Relaxed structures: Cmcm CaAg(010) on R-3c AlF3(01-12)

5 cells of CaAg(010) on 4 of AlF3(01-12), with [001] along [2-1-10]; the film is strained by +2.1% and +0.4% in the plane and −1.2% along its normal. The learned potential PET-MAD placed the film on the substrate, for up to three pairs of terminations. DFT then relaxed up to 6 Å on each side of the interface, with the rest of the substrate held and the rest of the film rigid, and the same atoms of each slab alone.

The interface (30 Ag, 48 Al, 30 Ca and 144 F atoms), relaxed in r2SCAN+rVV10:
252
Lattice="4.7951 0 0 0 19.9877 0 0 0 50.4" pbc="T T F"
F 4.311 1.122 6.788
F 4.311 6.119 6.788
F 4.311 11.115 6.788
F 4.311 16.112 6.788
F 1.106 4.502 8.114
F 1.106 9.499 8.114
F 1.106 14.496 8.114
F 1.106 19.493 8.114
F 1.519 2.048 8.169
F 1.519 7.045 8.169
F 1.519 12.042 8.169
F 1.519 17.038 8.169
Al 0.034 0.986 8.37
Al 0.034 5.983 8.37
Al 0.034 10.98 8.37
Al 0.034 15.977 8.37
Al 2.393 3.463 8.719
Al 2.393 8.46 8.719
Al 2.393 13.457 8.719
Al 2.393 18.454 8.719
F 3.426 4.879 8.832
F 3.426 9.876 8.832
F 3.426 14.873 8.832
F 3.426 19.87 8.832
F 3.85 2.482 8.88
F 3.85 7.479 8.88
F 3.85 12.476 8.88
F 3.85 17.473 8.88
F 0.468 0.884 10.223
F 0.468 5.881 10.223
F 0.468 10.877 10.223
F 0.468 15.874 10.223
F 1.852 3.39 10.363
F 1.852 8.387 10.363
F 1.852 13.384 10.363
F 1.852 18.381 10.363
F 3.352 1.811 11.664
F 3.835 4.304 11.661
F 3.352 6.808 11.664
F 3.835 9.301 11.661
F 3.352 11.805 11.664
F 3.835 14.298 11.661
F 3.352 16.802 11.664
F 3.835 19.295 11.661
Al 0.007 0.793 11.983
Al 0.007 5.79 11.983
Al 0.007 10.787 11.983
Al 0.007 15.784 11.983
Al 2.402 3.288 12.063
Al 2.402 8.285 12.063
Al 2.402 13.282 12.063
Al 2.402 18.279 12.063
F 0.957 2.273 12.38
F 1.441 4.771 12.38
F 0.957 7.27 12.38
F 1.441 9.768 12.38
F 0.957 12.266 12.38
F 1.441 14.765 12.38
F 0.957 17.263 12.38
F 1.441 19.762 12.38
F 4.311 0.692 13.76
F 2.882 3.191 13.76
F 4.311 5.689 13.76
F 2.882 8.187 13.76
F 4.311 10.686 13.76
F 2.882 13.184 13.76
F 4.311 15.683 13.76
F 2.882 18.181 13.76
F 1.441 1.61 15.139
F 0.957 4.108 15.139
F 1.441 6.607 15.139
F 0.957 9.105 15.139
F 1.441 11.604 15.139
F 0.957 14.102 15.139
F 1.441 16.601 15.139
F 0.957 19.099 15.139
Al 0 0.593 15.488
Al 2.398 3.092 15.488
Al 0 5.59 15.488
Al 2.398 8.088 15.488
Al 0 10.587 15.488
Al 2.398 13.086 15.488
Al 0 15.584 15.488
Al 2.398 18.082 15.488
F 3.839 2.075 15.837
F 3.354 4.573 15.837
F 3.839 7.072 15.837
F 3.354 9.57 15.837
F 3.839 12.069 15.837
F 3.354 14.567 15.837
F 3.839 17.066 15.837
F 3.354 19.564 15.837
F 0.484 0.494 17.217
F 1.913 2.993 17.217
F 0.484 5.491 17.217
F 1.913 7.99 17.217
F 0.484 10.488 17.217
F 1.913 12.987 17.217
F 0.484 15.485 17.217
F 1.913 17.983 17.217
F 3.354 1.412 18.596
F 3.839 3.911 18.596
F 3.354 6.409 18.596
F 3.839 8.908 18.596
F 3.354 11.406 18.596
F 3.839 13.905 18.596
F 3.354 16.403 18.596
F 3.839 18.901 18.596
Al 0 0.395 18.945
Al 2.398 2.894 18.945
Al 0 5.392 18.945
Al 2.398 7.891 18.945
Al 0 10.389 18.945
Al 2.398 12.888 18.945
Al 0 15.386 18.945
Al 2.398 17.885 18.945
F 0.957 1.877 19.295
F 1.441 4.376 19.295
F 0.957 6.874 19.295
F 1.441 9.373 19.295
F 0.957 11.871 19.295
F 1.441 14.369 19.295
F 0.957 16.868 19.295
F 1.441 19.366 19.295
F 4.311 0.297 20.674
F 2.882 2.795 20.674
F 4.311 5.294 20.674
F 2.882 7.792 20.674
F 4.311 10.29 20.674
F 2.882 12.789 20.674
F 4.311 15.287 20.674
F 2.882 17.786 20.674
F 0.966 3.705 22.043
F 1.452 6.216 22.037
F 1.453 11.193 22.045
F 0.963 18.704 22.033
F 1.458 1.208 22.068
F 0.957 8.695 22.064
F 0.933 13.68 22.078
F 1.435 16.203 22.101
Al 0.007 0.186 22.379
Al 2.41 2.691 22.411
Al 0.011 5.194 22.374
Al 2.407 7.696 22.411
Al 0.006 10.198 22.384
Al 2.39 12.691 22.419
Al 2.398 17.679 22.414
Al 4.787 15.177 22.464
F 3.844 11.664 22.748
F 3.322 14.171 22.749
F 3.366 19.175 22.739
F 3.856 1.683 22.757
F 3.373 4.173 22.768
F 3.851 6.671 22.76
F 3.361 9.172 22.758
F 3.841 16.689 22.752
F 0.504 0.07 24.108
F 0.535 5.09 24.087
F 0.502 10.096 24.111
F 1.936 2.606 24.16
F 1.939 7.577 24.157
F 1.922 12.514 24.155
F 0.42 15.059 24.179
F 1.946 17.72 24.153
F 3.265 16.018 25.45
F 3.34 0.992 25.543
F 3.359 5.976 25.528
F 3.853 8.515 25.55
F 3.879 13.408 25.478
F 3.827 3.561 25.555
F 3.34 10.937 25.68
F 3.787 18.576 25.726
Al 0.021 0.018 25.795
Al 0.031 5.008 25.764
Al 0.036 9.99 25.808
Al 2.385 2.499 25.911
Al 2.401 7.488 25.907
Al 2.408 12.503 25.903
Al 2.339 17.462 25.905
Al 4.702 14.984 26.071
F 0.841 16.557 26.092
F 0.91 1.486 26.216
F 0.921 6.457 26.231
F 1.406 8.96 26.248
F 0.937 11.449 26.244
F 1.52 14.031 26.201
F 1.387 3.99 26.256
F 1.399 19.022 26.312
F 2.866 2.401 27.548
F 2.879 7.346 27.543
F 2.736 12.479 27.647
F 2.667 17.258 27.63
Ca 2.49 14.814 28.58
Ca 2.506 11.084 29.422
Ca 2.483 18.573 29.448
Ca 2.503 2.768 29.643
Ca 2.503 6.906 29.622
Ag 0.112 13.289 30.119
Ag 0.101 16.326 30.083
Ag 0.094 0.629 30.202
Ag 0.104 9.056 30.174
Ag 0.101 4.841 30.272
Ag 2.509 13.207 31.672
Ag 2.502 16.431 31.66
Ag 2.494 0.645 31.829
Ag 2.501 9.022 31.814
Ag 2.497 4.843 31.893
Ca 0.107 11.067 32.483
Ca 0.099 18.567 32.481
Ca 0.107 2.739 32.614
Ca 0.108 6.941 32.605
Ca 0.108 14.826 32.709
Ca 2.507 0.831 34.992
Ca 2.507 4.829 34.992
Ca 2.507 8.826 34.992
Ca 2.507 12.824 34.992
Ca 2.507 16.821 34.992
Ag 0.11 2.831 35.758
Ag 0.11 6.829 35.758
Ag 0.11 10.826 35.758
Ag 0.11 14.824 35.758
Ag 0.11 18.821 35.758
Ag 2.507 2.83 37.383
Ag 2.507 6.827 37.383
Ag 2.507 10.825 37.383
Ag 2.507 14.822 37.383
Ag 2.507 18.82 37.383
Ca 0.109 0.83 38.149
Ca 0.109 4.828 38.149
Ca 0.109 8.825 38.149
Ca 0.109 12.823 38.149
Ca 0.109 16.821 38.149
Ca 2.509 2.829 40.541
Ca 2.509 6.826 40.541
Ca 2.509 10.824 40.541
Ca 2.509 14.821 40.541
Ca 2.509 18.819 40.541
Ag 0.115 0.835 41.292
Ag 0.115 4.832 41.292
Ag 0.115 8.83 41.292
Ag 0.115 12.828 41.292
Ag 0.115 16.825 41.292
Ag 2.515 0.832 42.881
Ag 2.515 4.83 42.881
Ag 2.515 8.827 42.881
Ag 2.515 12.825 42.881
Ag 2.515 16.823 42.881
Ca 0.116 2.831 43.637
Ca 0.116 6.829 43.637
Ca 0.116 10.826 43.637
Ca 0.116 14.824 43.637
Ca 0.116 18.821 43.637

The strained slab of Cmcm CaAg(010) alone (30 Ag and 30 Ca atoms), relaxed in r2SCAN+rVV10:
60
Lattice="4.7951 0 0 0 19.9877 0 0 0 28" pbc="T T F"
Ca 2.501 2.814 6.934
Ca 2.501 6.812 6.934
Ca 2.501 10.809 6.934
Ca 2.501 14.807 6.934
Ca 2.501 18.805 6.934
Ag 0.104 0.817 7.689
Ag 0.104 4.814 7.689
Ag 0.104 8.812 7.689
Ag 0.104 12.809 7.689
Ag 0.104 16.807 7.689
Ag 2.501 0.818 9.278
Ag 2.501 4.816 9.278
Ag 2.501 8.813 9.278
Ag 2.501 12.811 9.278
Ag 2.501 16.809 9.278
Ca 0.102 2.814 10.029
Ca 0.102 6.811 10.029
Ca 0.102 10.809 10.029
Ca 0.102 14.806 10.029
Ca 0.102 18.804 10.029
Ca 2.5 0.815 12.422
Ca 2.5 4.812 12.422
Ca 2.5 8.81 12.422
Ca 2.5 12.807 12.422
Ca 2.5 16.805 12.422
Ag 0.102 2.814 13.188
Ag 0.102 6.812 13.188
Ag 0.102 10.81 13.188
Ag 0.102 14.807 13.188
Ag 0.102 18.805 13.188
Ag 2.499 2.813 14.812
Ag 2.499 6.811 14.812
Ag 2.499 10.808 14.812
Ag 2.499 14.806 14.812
Ag 2.499 18.803 14.812
Ca 0.102 0.814 15.578
Ca 0.102 4.811 15.578
Ca 0.102 8.809 15.578
Ca 0.102 12.806 15.578
Ca 0.102 16.804 15.578
Ca 2.501 2.812 17.971
Ca 2.501 6.81 17.971
Ca 2.501 10.807 17.971
Ca 2.501 14.805 17.971
Ca 2.501 18.802 17.971
Ag 0.107 0.819 18.722
Ag 0.107 4.816 18.722
Ag 0.107 8.814 18.722
Ag 0.107 12.811 18.722
Ag 0.107 16.809 18.722
Ag 2.507 0.816 20.311
Ag 2.507 4.813 20.311
Ag 2.507 8.811 20.311
Ag 2.507 12.809 20.311
Ag 2.507 16.806 20.311
Ca 0.109 2.815 21.066
Ca 0.109 6.812 21.066
Ca 0.109 10.81 21.066
Ca 0.109 14.807 21.066
Ca 0.109 18.805 21.066
